Relaxed structures: amorphous Zn52Ga22Si20In6 oxide

A learned potential made each cell by melting and quenching, and DFT then relaxed it at 0 K.

A cell of the glass, with its volume free (Ga9In3O56Si8Zn22), relaxed in r2SCAN+rVV10:
98
Lattice="10.7648 0 0 0 10.7648 0 0 0 10.7648" pbc="T T T"
O 0.993 7.948 0.021
O 2.042 5.624 0.314
Zn 9.762 7.561 0.273
Zn 5.357 6.413 0.622
O 3.592 7.672 0.578
O 2.616 10.053 0.635
O 9.63 9.432 0.817
Si 2.055 7.124 0.869
Si 2.231 4.176 0.984
O 0.294 0.953 1.247
O 5.507 2.452 1.176
Zn 7.444 2.497 1.228
Zn 4.905 0.352 1.306
O 7.252 0.43 1.377
O 0.746 3.675 1.446
O 9.78 6.425 1.808
Zn 9.875 4.533 2.126
O 3.296 4.392 2.222
O 6.113 6.363 2.313
O 8.21 3.728 2.396
O 3.545 1.239 2.52
O 1.861 7.369 2.484
Ga 4.36 2.869 2.575
Zn 2.58 9.382 2.616
Zn 10.301 10.004 2.625
Zn 1.524 1.493 2.725
O 4.471 9.488 2.91
Si 7.436 0.047 2.983
Zn 7.198 5.085 3.211
Ga 0.127 6.932 3.171
O 7.368 9.207 3.161
O 8.961 0.476 3.47
O 1.259 10.433 3.491
In 5.689 7.975 3.617
O 6.312 0.868 3.841
O 0.179 5.166 3.769
O 10.24 8.416 3.923
Zn 3.72 5.216 4.086
Zn 4.445 0.245 4.167
O 1.616 2.827 4.171
O 4.723 3.432 4.287
Zn 8.576 8.457 4.687
Si 0.961 4.166 4.788
O 4.632 6.659 4.811
Zn 6.404 2.69 5.042
O 7.337 4.859 5.134
Ga 9.231 0.974 5.27
O 8.268 2.477 5.34
O 2.202 5.098 5.383
Zn 1.614 10.477 5.426
O 6.924 7.945 5.493
O 3.299 0.538 5.59
Zn 3.423 2.435 5.783
Zn 6.097 6.138 5.943
O 10.654 3.836 5.962
O 8.787 10.074 6.086
Ga 8.766 4.118 6.2
O 0.017 0.919 6.334
O 5.319 2.195 6.614
O 0.95 9.106 6.569
Zn 7.052 9.451 6.726
O 9.243 5.746 7.139
O 2.399 3.223 7.3
Ga 2.444 5.092 7.261
Ga 10.223 10.127 7.37
Zn 0.292 2.558 7.472
O 4.059 5.749 7.728
O 5.825 10.51 7.727
O 8.939 2.966 7.813
O 6.592 5.715 7.832
Si 5.477 1.318 7.951
O 1.276 6.374 8.009
Ga 1.453 8.255 8.132
Ga 8.102 6.751 8.252
O 7.731 8.522 8.361
Ga 10.471 5.471 8.578
Si 5.257 5.867 8.778
O 8.774 0.457 8.881
O 6.649 2.049 8.887
Si 8.268 2.027 8.918
Zn 2.485 2.117 8.938
O 10.684 9.149 8.866
O 4.271 1.512 9.023
O 2.988 8.905 8.974
O 0.411 3.882 9.073
O 0.845 1.148 9.172
Zn 6.087 9.097 9.162
O 5.474 7.273 9.585
O 9.237 6.336 9.672
O 5.208 4.861 10.064
Zn 4.8 3.006 10.218
O 8.671 2.513 10.447
Si 3.573 9.113 10.46
In 0.678 10.198 10.54
In 0.021 2.495 10.614
O 5.044 9.809 10.611
O 2.809 3.078 10.727
Zn 8.414 10.547 10.666

A cell of the glass, with its volume free (Ga10In2O58Si9Zn22), relaxed in r2SCAN+rVV10:
101
Lattice="10.718 0 0 0 10.718 0 0 0 10.718" pbc="T T T"
Zn 3.895 3.853 0.142
O 5.09 5.333 0.204
Ga 6.861 5.752 0.293
O 1.993 6.787 0.37
Zn 3.945 6.949 0.489
Zn 7.44 0.315 0.561
Zn 10.608 1.46 0.561
O 0.601 3.309 0.628
O 8.114 4.416 0.601
O 5.852 10 0.819
Zn 10.075 4.811 1.339
O 8.331 9.323 1.354
Zn 4.433 1.538 1.778
O 7.189 6.812 1.809
O 0.675 9.692 1.801
O 6.606 1.613 1.921
Zn 7.905 2.915 1.895
O 3.34 3.29 1.904
O 3.094 0.054 1.954
O 4.766 7.815 2.039
Ga 6.513 8.698 1.984
O 9.816 6.76 2.107
O 0.834 1.463 2.255
Zn 1.182 6.801 2.296
Ga 1.528 3.244 2.408
Si 1.589 0.081 2.59
O 9.543 3.311 2.682
Zn 9.792 9.007 2.698
O 0.937 4.972 2.837
Si 8.409 6.699 2.923
Zn 3.96 9.421 3.015
O 2.353 7.918 3.234
Ga 6.384 0.805 3.623
Zn 4.065 6.868 3.555
O 5.977 9.691 3.552
O 8.149 8.002 3.84
O 4.785 1.644 3.906
Zn 3.979 3.347 3.887
O 8.215 5.39 3.89
O 1.636 10.621 4.213
O 8.066 0.909 4.318
O 1.974 3.003 4.288
Ga 9.579 4.079 4.301
O 3.682 5.191 4.327
O 10.616 8.7 4.522
Zn 1.692 5.018 4.87
Ga 1.808 8.743 4.88
O 3.76 9.23 4.979
O 5.472 7.002 5.152
Zn 1.9 1.435 5.292
Zn 7.134 5.997 5.399
Ga 5.512 8.873 5.405
O 10.604 4.891 5.568
O 8.874 2.953 5.691
O 1.839 6.905 5.726
In 9.006 8.802 5.711
Si 8.505 1.359 5.794
O 6.015 4.461 5.933
Ga 4.445 5.454 6.04
O 7.159 9.651 5.981
O 9.695 0.402 6.429
O 3.095 4.253 6.683
O 8.326 7.059 6.84
O 7.384 1.383 7.028
O 1.798 9.078 6.976
Zn 9.809 4.157 7.083
O 2.127 1.713 7.189
Zn 6.681 3.296 7.221
Si 2.135 7.488 7.191
O 3.716 6.947 7.431
O 5.364 8.941 7.452
Si 3.026 3.014 7.697
Ga 6.809 10.249 7.731
O 4.519 2.408 7.921
O 6.063 6.354 7.943
O 8.174 4.753 8.047
Si 7.698 6.305 8.146
Si 5.014 7.576 8.236
Zn 2.047 10.688 8.196
O 1.378 6.793 8.424
In 9.567 0.751 8.561
O 10.134 2.979 8.593
O 8.314 9.772 8.745
O 5.746 0.343 9.025
Si 5.367 1.897 9.238
O 6.599 2.929 9.184
O 2.505 3.593 9.161
O 0.566 0.467 9.627
Ga 0.741 3.801 9.617
O 2.811 9.689 9.612
Zn 8.41 3.367 9.695
O 7.841 6.834 9.702
O 4.898 7.862 9.789
Si 0.814 6.827 9.941
O 10.657 5.455 10.035
O 10.639 8.153 10.163
Zn 4.537 9.833 10.239
Zn 8.736 8.554 10.28
O 8.788 1.487 10.541
O 4.469 1.996 10.557
Zn 1.234 9.574 10.645

A cell of the glass, with its volume free (Ga9In3O56Si8Zn22), relaxed in r2SCAN+rVV10:
98
Lattice="10.6343 0 0 0 10.6343 0 0 0 10.6343" pbc="T T T"
Zn 9.603 2.552 0.073
O 9.606 4.799 0.128
O 0.853 2.173 0.306
Zn 7.462 8.454 0.325
Zn 4.278 1.852 0.522
O 6.584 4.236 0.626
O 6.053 7.169 0.574
Ga 1.935 3.648 0.651
O 1.769 9.457 0.69
In 4.905 5.374 0.978
O 3.402 6.898 0.98
O 7.021 10.416 1.094
Zn 10.503 8 1.218
O 4.346 9.746 1.183
O 3.702 3.61 1.25
Ga 8.793 0.157 1.632
O 8.892 8.794 1.734
O 8.713 2.111 1.844
Si 2.86 10.074 1.784
O 2.776 1.061 1.853
Zn 6.921 2.95 2.018
Zn 4.845 7.894 2.041
O 5.388 1.775 2.207
O 1.075 3.881 2.26
Zn 0.928 1.824 2.393
O 10.494 0.243 2.756
Zn 5.866 10.625 2.766
O 0.376 7.145 2.861
O 4.932 5.963 3.033
Ga 0.552 5.333 3.243
Zn 7.752 8.546 3.216
O 2.651 9.481 3.304
In 3.824 2.543 3.363
O 5.815 8.825 3.416
Zn 9.019 2.955 3.652
O 8.181 10.523 3.744
O 7.117 3.567 3.912
O 9.627 4.732 3.955
O 2.342 5.796 3.969
Si 9.706 0.176 4.205
O 1.996 1.969 4.159
Si 3.948 5.653 4.292
In 1.7 7.846 4.292
Zn 7.793 5.306 4.436
O 7.737 7.186 4.56
O 4.618 0.816 4.734
O 4.247 4.088 4.741
O 9.879 1.659 4.916
Zn 2.759 0.129 5
Zn 5.89 7.924 5.188
O 10.348 9.621 5.153
O 4.197 6.882 5.363
Zn 9.34 7.698 5.449
Zn 5.977 3.424 5.542
Ga 0.906 2.346 5.618
O 0.337 6.687 5.644
O 2.193 8.938 6.038
Si 5.444 0.543 6.126
O 6.294 9.803 6.077
O 0.66 3.995 6.223
O 6.738 4.945 6.42
O 1.566 0.9 6.518
O 6.394 1.806 6.524
Si 0.779 5.517 6.705
Ga 0.74 9.921 6.749
O 6.212 7.429 7.15
Zn 3.242 7.551 7.053
O 8.834 8.436 7.104
O 2.293 5.836 7.181
O 4.331 0.345 7.321
Ga 7.165 9.121 7.592
O 3.811 2.903 7.722
Si 6.365 5.888 7.663
O 10.409 5.713 8.01
O 8.208 0.064 8.284
Zn 7.235 1.792 8.321
Zn 3.336 4.619 8.263
Si 4.067 1.515 8.44
Zn 9.131 7.108 8.415
O 0.261 10.043 8.522
O 5.043 5.594 8.606
O 7.6 5.907 8.783
O 3.358 8.114 8.885
O 6.272 9.06 9.226
Si 9.379 10.043 9.21
O 8.342 2.935 9.282
O 5.464 1.545 9.414
Zn 5.106 7.528 9.473
O 3.057 1.07 9.631
O 9.009 8.543 9.729
O 1.995 4.674 9.789
Ga 0.343 5.473 9.768
Ga 7.902 4.554 10.023
Zn 1.267 0.458 10.052
O 0.681 7.191 10.325
Ga 2.399 7.83 10.4
Zn 5.66 10.445 10.359
O 9.677 0.32 10.537

A cell of the glass, with its volume free (Ga10In2O59Si9Zn23), relaxed in r2SCAN+rVV10:
103
Lattice="10.9312 0 0 0 10.9312 0 0 0 10.9312" pbc="T T T"
Ga 3.102 7.739 0.004
O 5.467 3.224 0.135
O 2.722 3.683 0.266
Si 4.23 4.252 0.27
O 8.428 9.355 0.418
Si 6.901 9.989 0.591
O 6.888 5.917 0.736
Zn 1.212 5.034 0.815
O 4.791 7.503 0.815
O 7.034 0.633 0.869
O 2.859 9.289 0.894
O 10.903 8.749 1.012
Zn 5.523 1.734 1.236
Zn 1.271 10.286 1.348
Zn 8.795 0.963 1.527
Zn 8.682 5.943 1.541
Si 5.582 6.313 1.612
O 4.483 5.08 1.728
Si 9.458 8.931 1.677
O 10.344 2.132 1.842
O 6.209 9.346 1.903
O 4.153 0.521 1.958
Ga 4.324 9.598 1.982
O 8.775 7.712 2.489
O 9.455 4.631 2.64
O 1.335 5.393 2.627
O 9.411 10.224 2.702
Si 9.703 3.101 3.001
O 6.139 6.771 3.071
O 5.725 2.218 3.24
O 8.289 2.242 3.237
O 1.167 10.914 3.228
Zn 2.937 4.737 3.4
Zn 7.187 8.432 3.459
Ga 4.068 1.456 3.565
O 2.87 2.786 3.585
O 3.917 8.88 3.616
Zn 1.253 1.925 4.026
Zn 0.153 5.211 4.138
Si 6.985 2.64 4.156
Ga 10.582 10.348 4.236
O 10.642 3.04 4.312
Zn 2.29 9.618 4.396
O 7.068 4.206 4.466
O 4.227 5.449 4.64
Ga 6.011 5.679 4.576
O 6.681 9.655 4.843
O 3.823 0.231 4.954
Ga 4.893 9.572 5.122
O 0.635 9.141 5.27
O 9.615 0.381 5.429
O 1.848 5.251 5.413
O 6.97 1.807 5.572
O 10.178 5.613 5.779
Zn 3.118 6.777 5.762
Zn 7.783 10.87 5.94
O 1.347 1.463 5.954
O 6.63 6.719 5.967
O 3.74 8.557 6.171
Zn 3.359 4.308 6.29
O 4.455 2.787 6.501
Ga 10.54 1.544 6.588
In 3.233 1.175 6.815
Zn 8.958 4.56 6.776
Ga 6.211 2.758 7.031
Ga 0.709 5.555 6.993
Zn 0.553 8.65 7.176
O 9.352 2.716 7.313
O 6.942 4.469 7.282
O 4.542 5.802 7.283
Si 6.165 5.961 7.331
O 1.729 7.113 7.397
O 4.604 10.649 7.576
O 7.822 10.398 7.795
O 2.069 4.479 7.921
Ga 3.574 9.151 7.913
O 10.871 0.552 8.215
O 10.221 5.347 8.349
O 1.949 9.914 8.328
Zn 6.183 0.068 8.625
O 6.54 1.961 8.618
O 2.385 1.557 8.741
Zn 3.096 6.04 8.697
O 6.724 6.534 8.752
O 10.407 8.597 8.792
Si 1.351 0.33 9.022
Zn 8.416 2.271 9.007
O 3.914 7.961 9.239
In 9.318 10.253 9.162
Zn 1.997 3.35 9.406
Si 9.884 4.824 9.828
Zn 5.798 7.755 9.826
O 8.462 4.038 9.936
Zn 6.65 4.789 10.001
O 4.51 5.303 10.006
Zn 0.097 7.558 10.242
O 6.108 9.67 10.157
O 0.184 3.804 10.345
O 9.188 1.047 10.354
O 1.799 6.558 10.518
O 1.008 0.368 10.616
Zn 10.819 1.977 10.904
O 9.922 6.05 10.917

A cell of the glass, with its volume free (Ga9In3O58Si9Zn22), relaxed in r2SCAN+rVV10:
101
Lattice="10.7642 0 0 0 10.7642 0 0 0 10.7642" pbc="T T T"
O 9.553 4.688 0.12
Zn 1.652 8.691 0.241
O 2.126 5.799 0.342
Si 8.063 5.467 0.398
O 10.73 2.474 0.489
Zn 5.048 7.993 0.502
Zn 7.445 10.184 0.483
Ga 1.19 1.174 0.771
O 3.36 8.971 1.027
O 5.55 1.827 1.097
Zn 0.169 5.813 1.083
Zn 9.942 9.25 1.202
In 4.235 0.144 1.3
O 7.97 1.251 1.417
O 2.8 1.798 1.438
O 0.356 7.805 1.47
O 4.845 6.399 1.567
O 5.964 9.649 1.657
Ga 3.134 5.855 1.949
O 7.968 5.984 1.903
O 0.332 0.076 1.966
Zn 9.659 1.369 2.274
Si 6.693 1.817 2.253
Zn 6.232 5.339 2.448
O 3.052 4.179 2.675
O 8.557 9.397 2.675
Si 2.831 2.583 2.915
O 6.874 3.313 2.866
O 0.43 5.265 2.876
Zn 3.508 8.619 3.035
O 2.63 6.997 3.335
O 3.342 10.534 3.299
Zn 0.705 7.095 3.394
Ga 6.631 9.676 3.405
O 6.448 0.794 3.52
O 1.408 2.208 3.626
Zn 1.448 0.089 3.746
O 4.119 2.312 3.876
O 9.356 2.343 3.903
Zn 0.082 3.837 4.028
Si 9.238 9.308 4.162
O 5.578 5.253 4.304
O 5.21 8.809 4.294
Ga 7.879 3.487 4.409
O 9.904 7.832 4.436
Zn 4.05 4.209 4.517
O 10.326 10.45 4.487
O 8.991 4.865 4.677
Zn 5.577 1.682 5.047
Zn 5.379 7.008 4.967
O 7.861 9.565 5.01
Zn 3.982 10.188 5.294
Ga 8.951 6.509 5.357
O 2.071 9.637 5.439
In 9.871 1.357 5.681
O 7.148 2.549 5.821
O 7.24 6.876 5.906
O 2.74 4.048 5.97
O 10.694 3.371 6.091
O 4.613 0.882 6.481
O 4.1 6.931 6.538
O 0.997 0.981 6.632
Zn 7.27 8.728 6.619
Si 1.419 10.166 6.817
O 10.09 6.286 6.871
Ga 3.538 5.279 7.075
Zn 6.675 5.349 7.165
O 8.781 0.876 7.349
In 1.586 2.904 7.303
Ga 9.884 4.527 7.296
O 5.543 9.217 7.313
O 0.083 9.467 7.416
O 5.069 4.335 7.452
Zn 4.616 2.52 7.637
Ga 7.756 2.382 7.747
O 8.141 4.215 7.659
O 2.637 10.096 7.921
Ga 4.77 7.742 8.059
Zn 10.498 7.692 8.089
Zn 5.516 0.07 8.234
O 8.45 8.46 8.205
O 2.297 5.289 8.439
O 6.347 6.784 8.491
O 6.21 1.834 8.648
O 2.884 1.963 8.639
Zn 9.418 10.329 8.61
O 0.025 3.643 8.766
Si 2.858 0.388 9.137
Si 7.441 7.713 9.274
O 3.74 7.29 9.517
O 1.106 7.505 9.45
O 8.574 2.459 9.634
Si 2.336 6.422 9.596
O 4.281 0.085 9.831
Si 9.891 3.248 10.1
O 6.49 8.755 10.079
O 1.621 0.048 10.16
O 8.372 6.76 10.177
Zn 6.65 2.691 10.387
O 9.17 10.054 10.45
O 6.84 4.53 10.753

A cell of the glass, with its volume free (Ga9In3O56Si8Zn22), relaxed in r2SCAN+rVV10:
98
Lattice="10.6896 0 0 0 10.6896 0 0 0 10.6896" pbc="T T T"
O 5.072 5.039 0.008
O 2.619 6.215 0.117
Zn 10.38 0.965 0.364
O 7.812 9.412 0.371
O 1.675 0.601 0.519
O 9.848 2.783 0.51
O 2.681 3.057 0.524
Zn 9.606 8.652 0.84
Zn 6.833 0.937 0.943
Ga 3.865 10.166 0.909
O 6.073 7.381 0.994
O 0.451 4.938 1.164
Si 6.688 8.818 1.412
O 5.64 10.081 1.368
O 1.147 8.267 1.482
Ga 5.401 5.738 1.669
O 9.532 6.896 1.709
Si 10.387 3.614 1.821
O 10.134 10.304 1.787
Ga 0.682 6.599 2.136
Ga 1.266 10.057 2.203
Zn 3.419 3.3 2.267
O 7.888 1.387 2.369
O 3.088 10.148 2.55
O 0.837 2.837 2.692
O 9.193 4.066 2.813
O 6.672 5.108 2.824
O 4.069 5.097 2.873
Zn 8.435 5.887 2.92
O 7.346 8.796 2.912
Zn 8.625 10.445 3.022
O 4.14 2.281 3.662
O 1.024 5.986 3.795
In 7.808 2.775 3.855
O 1.049 0.277 3.967
Zn 3.122 0.681 4.058
Ga 0.457 2.04 4.316
Ga 5.388 5.085 4.323
O 8.689 6.852 4.627
Ga 7.197 7.901 4.606
O 5.709 6.86 4.845
In 2.141 4.676 4.921
O 8.898 10.057 4.889
O 6.8 1.051 4.994
O 9.482 2.228 5.01
O 6.44 3.718 5.133
Zn 10.498 6.774 5.21
Zn 5.126 2.039 5.411
O 1.765 2.7 5.441
Zn 0.075 9.941 5.352
O 1.003 8.307 5.583
O 3.996 4.997 5.745
O 6.639 9.252 5.81
Si 7.62 10.59 5.783
O 3.674 0.596 5.946
O 0.727 5.263 6.349
Zn 4.889 9.912 6.454
Zn 4.911 6.716 6.64
O 0.29 0.64 6.935
Zn 9.385 1.891 6.947
Zn 7.178 3.926 6.947
Zn 2.229 1.527 6.988
O 3.844 8.329 6.966
Ga 2.002 8.307 7.096
O 8.046 0.378 7.258
O 5.277 2.443 7.491
Zn 4.421 4.135 7.497
O 6.096 5.385 7.566
O 9.626 6.475 7.6
O 9.852 9.063 7.573
Si 0.428 5.762 7.844
O 8.619 3.287 7.899
O 1.53 6.927 8.236
Si 0.096 10.281 8.197
Si 9.293 7.815 8.443
O 1.565 9.618 8.404
O 5.619 10.246 8.391
O 7.711 7.998 8.704
O 2.123 1.94 8.849
O 3.236 4.728 8.808
Ga 5.439 1.328 8.928
Zn 4.413 8.866 8.931
Zn 7.673 10.182 9.02
O 0.21 4.819 9.125
O 4.715 6.966 9.1
O 9.882 0.129 9.415
In 6.691 6.237 9.409
Zn 8.376 3.181 9.792
O 7.027 1.57 9.883
Si 3.854 5.793 9.859
O 10.141 7.708 9.855
Zn 1.702 4.391 10.21
Zn 1.694 7.93 10.191
Si 2.594 1.667 10.347
O 8.011 5.028 10.349
O 4.149 1.05 10.395
O 3.319 8.954 10.426
Zn 9.724 5.789 10.58
